Relaxed structures: amorphous Si75Al19Ca6 oxynitride with 65% N

A learned potential made each cell by melting and quenching, and DFT then relaxed it at 0 K.

A cell of the glass, with its volume free (Al8Ca3N38O20Si31), relaxed in r2SCAN+rVV10:
100
Lattice="10.4426 0 0 0 10.4426 0 0 0 10.4426" pbc="T T T"
N 3.098 3.941 0.164
N 7.057 5.889 0.418
Si 6.227 7.381 0.536
Si 0.409 9.922 0.611
N 9.742 0.831 0.828
N 4.585 10.102 0.912
Si 3.248 0.666 0.981
O 10.421 3.886 0.998
O 7.389 8.501 0.989
O 1.858 10.3 1.148
N 10.35 8.493 1.241
N 2.121 6.383 1.388
N 4.67 7.491 1.352
Al 3.848 3.307 1.709
N 5.658 3.538 1.778
Si 8.807 8.406 1.944
Al 0.399 6.815 1.976
Si 7.739 5.76 2.125
Si 4.552 9.096 2.199
N 3.277 1.685 2.343
Si 8.984 0.94 2.36
N 8.189 4.118 2.361
N 9.058 6.767 2.379
Si 3.383 6.968 2.403
N 7.26 1.301 2.489
Si 9.846 3.774 2.484
Si 6.964 2.978 2.749
N 3.02 8.613 2.881
O 3.248 4.348 2.992
N 8.628 9.769 3.013
N 9.819 2.184 3.233
N 6.563 6.259 3.164
N 0.4 4.958 3.396
N 5.791 9.112 3.378
Si 7.055 10.321 3.571
Si 1.945 4.28 3.902
Si 2.898 1.57 3.996
N 4.18 6.624 3.961
Si 5.814 7.45 3.99
Ca 5.158 4.604 4.22
O 0.753 8.196 4.396
Si 2.265 8.924 4.351
N 1.68 2.708 4.519
N 6.919 3.167 4.622
N 2.196 0.127 4.655
Si 10.438 2.339 4.844
N 4.255 2.133 4.993
N 6.981 0.464 5.188
N 2.025 5.376 5.221
Si 0.259 5.301 5.251
Si 5.997 1.849 5.427
Si 3.286 6.492 5.437
N 9.782 3.842 5.515
O 6.298 7.651 5.569
Si 8.076 3.987 5.728
O 3.026 8.106 5.657
O 7.774 5.596 5.776
N 10.223 1.016 5.896
Si 10.396 8.156 5.899
N 8.747 8.587 6.017
Si 1.375 0.34 6.204
Al 8.499 0.046 6.279
Si 7.747 7.186 6.292
N 10.336 6.502 6.395
O 4.33 5.963 6.563
Si 3.843 2.246 6.766
N 0.927 9.245 6.809
O 5.519 2.112 6.991
O 7.774 3.198 7.107
N 2.722 0.942 7.184
Ca 4.979 8.249 7.365
O 7.901 0.645 7.899
N 3.356 3.481 7.861
O 7.375 7.051 7.895
Al 4.317 5.105 8.17
O 5.035 10.295 8.229
Al 10.379 6.207 8.283
Si 7.721 2.201 8.363
Si 1.172 9.022 8.478
Si 3.499 0.175 8.574
N 6.008 4.822 8.788
N 9.007 5.199 8.925
O 0.38 7.717 8.906
N 2.829 9.079 8.926
Si 7.418 5.725 8.972
O 9.213 2.456 9.125
Si 2.718 2.858 9.346
N 3.488 6.333 9.298
N 0.406 10.301 9.327
O 1.023 2.594 9.416
O 1.069 5.213 9.369
O 5.655 8.075 9.604
Si 10.319 1.389 9.721
O 6.764 2.379 9.677
Al 10.169 4.037 9.729
N 3.333 1.357 9.839
Al 3.856 7.966 10.005
Ca 6.447 10.425 9.969
Si 2.446 5.516 10.312
Al 6.133 3.951 10.428

A cell of the glass, with its volume free (Al8Ca2N38O21Si32), relaxed in r2SCAN+rVV10:
101
Lattice="10.5734 0 0 0 10.5734 0 0 0 10.5734" pbc="T T T"
N 8.172 7.093 0.126
N 8.728 0.4 0.281
Si 10.198 1.838 0.321
O 0.603 0.518 0.49
N 0.007 8.397 0.52
N 5.059 5.425 0.883
O 5.197 8.185 0.919
N 6.495 2.277 0.965
Si 10.101 9.908 1.022
O 4.661 10.482 0.974
Si 4.886 1.543 1.059
Al 1.634 7.663 1.178
Si 7.751 1.302 1.523
N 7.931 4.693 1.532
Si 8.258 6.38 1.607
Al 6.18 4.031 1.668
N 2.421 9.358 1.672
N 9.318 2.229 1.843
Si 5.198 6.746 1.953
Si 4.175 9.226 2.032
O 6.799 6.902 2.54
Si 8.909 3.784 2.594
N 10.13 10.01 2.733
N 4.722 1.812 2.798
N 1.442 6.843 2.839
N 4.036 7.562 2.79
N 7.309 0.385 2.878
O 10.375 4.417 2.942
N 9.222 6.689 2.984
Si 1.455 10.054 2.964
N 1.33 1.171 3.129
O 5.359 4.439 3.163
Al 10.115 1.312 3.327
O 4.869 9.805 3.4
Si 0.172 5.952 3.508
Si 5.723 0.587 3.616
Si 4.359 3.273 3.595
O 2.737 3.51 3.551
O 8.025 3.227 3.826
Si 2.673 7.601 3.782
Al 8.553 9.967 3.924
Si 7.852 7.033 3.968
Si 1.994 2.216 4.237
N 2.121 9.188 4.321
N 7.935 8.523 4.697
N 9.152 0.919 4.944
Al 7.584 2.055 5.114
N 5.977 1.007 5.247
N 2.971 1.232 5.176
O 4.636 3.144 5.2
N 0.687 5.66 5.157
N 7.531 5.982 5.188
O 3.187 6.91 5.165
N 0.641 2.63 5.285
Si 2.375 10.264 5.678
Si 0.801 4.149 6.033
Si 2.163 6.066 6.039
Si 10.432 1.245 6.088
Si 4.434 1.335 6.072
Si 7.078 4.851 6.347
Al 7.856 7.656 6.306
N 2.521 4.445 6.38
N 0.792 10.407 6.429
N 7.418 3.168 6.572
Si 4.144 3.955 6.568
N 3.857 10.184 6.611
O 9.705 7.529 6.745
N 5.383 5.105 6.763
N 6.192 8.284 7.05
N 10.323 4.482 7.367
Si 4.897 9.208 7.388
O 9.952 1.836 7.525
N 4.205 2.436 7.457
O 2.112 6.768 7.488
Al 5.859 6.591 7.642
Al 0.007 9.093 7.554
N 7.823 5.94 7.673
Si 9.596 6.071 7.657
Si 7.28 2.567 8.16
O 7.426 0.937 8.405
Si 10.033 3.182 8.488
O 1.402 8.819 8.66
N 9.157 9.184 8.778
Si 1.537 7.194 8.948
O 6.057 3.227 9.033
O 8.464 3.331 9.01
O 4.465 9.271 8.981
Si 4.407 2.947 9.094
N 10.43 6.647 9.055
O 3.805 4.504 9.186
N 5.271 6.815 9.298
Si 8.028 10.294 9.352
Ca 7.234 5.128 9.806
N 0.291 2.909 9.884
Si 9.485 7.811 9.928
Si 5.564 8.384 9.893
O 6.781 9.421 9.887
Ca 2.652 0.024 10.009
Si 4.036 5.852 10.091
N 2.546 6.789 10.293
N 3.907 2.042 10.379

A cell of the glass, with its volume free (Al8Ca3N38O20Si31), relaxed in r2SCAN+rVV10:
100
Lattice="10.3572 0 0 0 10.3572 0 0 0 10.3572" pbc="T T T"
N 9.997 7.972 0.005
N 2.756 4.203 0.077
Al 4.85 6.16 0.324
O 2.105 7.103 0.425
Si 1.256 8.54 0.403
N 5.744 0.026 0.468
Ca 0.28 3.844 0.726
Al 4.242 1.042 0.808
O 6.043 4.97 0.912
Al 7.407 0.851 0.987
N 0.673 1.521 1.025
O 8.508 6.422 1.027
Al 6.402 8.782 1.244
N 8.114 9.558 1.223
Si 9.839 7.164 1.646
Si 7.427 5.329 1.662
O 4.902 2.353 1.857
N 8.59 4.134 1.947
N 3.195 0.297 2.123
N 3.966 6.564 2.084
N 1.123 8.5 2.116
N 0.693 5.929 2.172
Si 1.702 1.148 2.29
Si 2.201 7.005 2.304
O 7.48 1.65 2.568
Ca 3.793 4.147 2.779
O 1.942 2.722 2.979
N 6.869 6.324 3.016
N 5.571 8.726 2.99
Si 5.877 2.003 3.106
Si 8.079 3.15 3.118
O 9.201 7.943 3.082
Si 5.256 7.007 3.206
Si 4.209 9.923 3.309
Al 0.158 9.248 3.619
N 0.817 0.699 3.714
N 6.469 3.51 3.705
N 5.462 0.6 3.89
Si 0.714 5.756 3.916
Si 8.133 6.963 4.012
N 2.089 6.757 4.074
Si 0.892 2.54 4.303
N 9.22 2.822 4.438
N 9.385 5.911 4.535
N 3.29 9.261 4.553
Si 6.563 9.613 4.575
N 0.892 4.263 4.731
O 8.086 10.325 4.65
N 4.739 6.836 4.852
Si 3.204 7.61 5.102
Al 1.938 0.016 5.183
N 4.25 3.617 5.189
N 7.269 7.885 5.167
Si 5.95 3.689 5.349
Si 9.627 4.379 5.253
N 0.595 8.985 5.382
Al 8.355 1.538 5.502
N 1.715 2 5.813
Si 6.084 6.766 5.935
N 6.721 2.258 5.993
N 6.719 5.13 6.078
O 6.069 9.909 6.157
Si 3.324 2.77 6.29
O 9.619 1.032 6.639
O 4.125 1.348 6.608
Si 5.735 1.076 6.699
Ca 8.721 9.099 6.688
O 9.27 4.362 6.813
N 2.806 7.658 6.79
Si 1.314 8.561 6.845
Si 0.783 1.282 7.153
N 1.853 10.221 7.292
Si 7.825 4.91 7.421
N 5.693 7.265 7.508
O 3.021 3.464 7.739
O 0.141 7.919 7.749
Si 4.084 7.623 8.023
N 6.202 1.077 8.327
O 7.429 3.681 8.338
N 8.149 6.334 8.33
N 4.326 9.293 8.602
Si 2.985 0.003 8.741
O 0.774 1.904 8.656
Si 6.839 7.377 8.832
N 7.485 9.01 8.838
Al 9.883 6.733 8.871
Si 6.557 2.584 9.113
N 3.743 6.349 9.099
Si 5.897 9.963 9.143
O 0.768 5.554 9.218
Si 3.518 3.146 9.287
O 5.145 3.361 9.345
O 9.565 0.125 9.445
N 3.383 1.454 9.574
Si 2.335 5.682 9.714
N 1.745 9.797 9.824
Si 0.626 0.806 9.913
Si 8.74 9.236 10.082
O 7.516 2.215 10.34
N 6.043 7.486 10.335

A cell of the glass, with its volume free (Al8Ca3N38O20Si31), relaxed in r2SCAN+rVV10:
100
Lattice="10.6527 0 0 0 10.6527 0 0 0 10.6527" pbc="T T T"
O 9.215 1.265 0.038
O 1.211 6.554 0.015
N 1.12 1.432 0.417
Si 3.374 9.732 0.357
Si 10.432 2.618 0.465
N 3.37 3.338 0.594
Ca 3.148 5.691 0.6
Al 5.26 0.619 0.71
Si 6.433 8.485 0.708
N 5.038 9.413 0.747
Si 7.556 5.954 1.064
O 9.141 6.717 1.196
N 6.095 6.849 1.225
N 7.811 9.086 1.465
Al 9.704 8.486 1.616
N 2.4 9.837 1.766
N 10.316 3.516 1.907
Si 1.617 0.678 2.032
N 5.374 1.787 2.039
Si 3.909 2.721 2.072
N 7.811 4.928 2.325
Al 9.636 5.256 2.29
N 3.616 7.336 2.548
O 2.717 1.707 2.669
N 0.734 7.984 2.717
Si 5.261 7.121 2.795
Si 2.357 8.46 2.842
N 0.186 0.879 2.937
O 3.985 3.958 3.137
Si 7.565 9.346 3.129
Si 0.057 2.572 3.308
Si 6.289 1.544 3.447
N 7.557 0.371 3.537
N 6.296 8.327 3.679
N 9.197 8.905 3.652
Si 7.022 4.711 3.783
O 9.989 6.096 3.786
N 6.88 3.038 3.96
Si 10.38 7.69 4.015
Al 9.434 0.207 4.071
N 5.818 5.925 4.097
N 1.161 3.454 4.275
O 9.451 2.274 4.407
O 2.438 9.182 4.371
Al 2.916 4.105 4.455
O 5.163 1.353 4.648
Si 8.104 2.908 5.101
Si 6.237 7.31 5.051
N 8.232 4.633 5.209
O 2.661 5.536 5.438
N 1.283 0.895 5.632
Si 2.331 10.2 5.591
Si 1.399 2.558 5.736
Ca 10.621 5.131 5.719
O 0.223 7.498 5.671
Si 4.386 1.573 6.013
N 3.144 2.832 5.971
O 5.07 8.006 5.964
N 9.447 10.582 5.986
O 6.712 10.076 6.101
O 7.362 6.923 6.21
N 3.878 10.56 6.21
N 7.636 2.027 6.471
Si 5.25 9.535 6.522
Si 7.739 5.389 6.637
Si 7.973 0.329 6.678
Si 0.221 0.23 6.862
N 0.439 3.269 6.899
Si 3.224 5.964 6.889
Si 1.11 7.954 6.988
N 1.433 9.595 6.992
N 2.725 7.492 7.223
O 6.547 4.489 7.266
N 5.025 2.277 7.486
Si 6.617 2.874 7.614
Si 3.555 3.281 7.713
O 8.92 5.395 7.778
N 3.769 4.915 7.985
Al 3.247 9.041 8.181
N 5.085 9.486 8.212
N 0.084 0.934 8.408
Si 0.621 2.624 8.422
O 0.341 7.635 8.404
N 7.864 10.645 8.365
N 2.353 2.569 8.735
N 7.547 2.802 9.058
Si 6.474 9.847 9.064
Al 8.718 4.234 9.203
Ca 8.944 7.359 9.318
Si 7.958 1.267 9.57
N 10.366 3.485 9.666
O 6.977 8.429 9.751
N 2.554 8.816 9.82
Si 1.064 7.989 10.013
Al 0 0.133 10.077
O 6.609 0.499 10.234
O 7.85 5.428 10.195
Si 2.743 2.075 10.334
N 3.674 0.679 10.454
N 10.444 9.032 10.591

A cell of the glass, with its volume free (Al8Ca2N38O21Si32), relaxed in r2SCAN+rVV10:
101
Lattice="10.4784 0 0 0 10.4784 0 0 0 10.4784" pbc="T T T"
N 4.776 0.121 0.009
Si 3.085 0.395 0
Si 6.018 9.186 0.002
N 0.695 2.602 0.062
O 8.351 5.954 0.239
Si 9.964 6.319 0.261
Si 6.741 6.348 0.393
O 10.303 0.203 0.596
N 8.594 2.622 0.747
N 9.938 8.011 0.772
Si 0.666 9.278 0.785
N 6.918 8.02 0.876
Ca 4.937 3.505 1.147
O 2.235 6.828 1.07
N 2.615 1.177 1.41
O 0.181 5.389 1.455
Si 1.298 2.196 1.642
Al 2.068 5.122 1.606
N 5.945 5.688 1.76
Si 8.441 8.062 1.811
O 6.361 1.918 2.225
Si 7.815 2.625 2.255
N 1.544 9.312 2.278
O 1.609 3.579 2.435
Si 2.126 7.693 2.479
N 3.559 5.116 2.813
N 8.498 6.654 2.814
Si 2.343 0.25 2.875
Si 4.735 6.377 2.905
O 8.501 9.29 2.861
O 7.647 4.109 2.96
Si 7.138 5.682 3.044
N 3.775 7.8 3.001
Al 10.092 5.833 3.119
O 8.745 1.759 3.247
O 4.094 2.514 3.197
N 0.918 1.373 3.281
Al 5.373 1.169 3.53
N 0.993 6.956 3.549
N 3.793 0.023 3.738
Si 3.862 3.902 3.968
N 6.009 6.517 4.084
O 6.437 10.165 4.111
Si 9.867 1.179 4.197
Al 1.081 3.184 4.158
N 10.229 4.471 4.283
Si 3.712 8.903 4.335
Si 7.875 9.482 4.384
O 5.31 4.233 4.621
O 6.01 1.84 5.086
Si 1.053 7.604 5.11
N 9.28 10.369 5.079
N 2.21 8.816 5.199
N 2.619 3.701 5.259
O 10.213 2.305 5.378
Si 9.373 3.825 5.604
Si 6.017 7.337 5.595
N 7.528 8.234 5.584
Si 6.087 3.314 5.729
N 4.651 8.371 5.666
O 7.721 3.763 5.787
O 1.919 6.457 6.104
N 10.284 8.121 6.158
Ca 5.319 0.11 6.258
Al 1.434 4.773 6.328
Si 10.091 9.812 6.518
O 3.182 1.477 6.627
Al 3.089 7.846 6.581
Si 3.497 3.147 6.807
Si 8.686 7.882 6.844
N 10.229 4.477 6.898
N 5.736 6.467 7.049
O 0.833 0.247 7.131
N 5.095 3.453 7.08
Si 2.334 0.546 7.654
N 8.433 6.503 7.697
N 8.874 9.46 7.697
O 3.115 9.538 7.776
O 6.509 0.655 7.999
N 2.292 3.921 7.951
Al 6.946 5.389 8.035
Si 9.483 5.242 8.196
N 3.169 6.988 8.424
Si 5.016 6.837 8.548
Si 8.035 0.12 8.609
N 8.2 4.222 8.695
N 8.914 1.551 8.948
N 2.625 1.412 9.136
Al 2.086 5.58 9.064
Si 3.266 8.558 9.206
N 0.259 5.82 9.291
Si 1.981 3.005 9.447
N 4.964 8.354 9.39
N 5.88 5.799 9.536
Si 7.837 2.91 9.62
Si 6.008 1.021 9.656
N 6.188 2.632 9.868
N 7.234 10.291 10.098
N 2.154 9.372 10.197
Si 9.746 1.618 10.428
O 2.626 4.331 10.415
